Relaxed structures from a DFT study of gaseous SnMe; name: methyltin

They can include metastable forms and fragments. An ion may have rearranged or come apart. Learned potentials proposed many of the starting structures.

The neutral form of SnMe (1 C, 3 H and 1 Sn atoms, doublet), relaxed in ωB97X-D3(BJ):
5
pbc="F F F"
Sn -1.808 0.347 -0.713
C 0.184 -0.019 0.09
H 0.622 -0.833 -0.501
H 0.162 -0.343 1.133
H 0.84 0.849 -0.009

The cation of SnMe (1 C, 3 H and 1 Sn atoms, charge +1, singlet), relaxed in ωB97X-D3(BJ):
5
pbc="F F F"
Sn -0.98 -1.173 1.158
C 0.098 0.118 -0.116
H 1.145 -0.197 -0.181
H 0.067 1.145 0.263
H -0.331 0.107 -1.124

The anion of SnMe (1 C, 3 H and 1 Sn atoms, charge -1, triplet), relaxed in ωB97X-D3(BJ):
5
pbc="F F F"
Sn -1.859 0.347 -0.752
C 0.2 -0.037 0.081
H 0.689 -0.855 -0.46
H 0.144 -0.312 1.14
H 0.826 0.857 -0.009
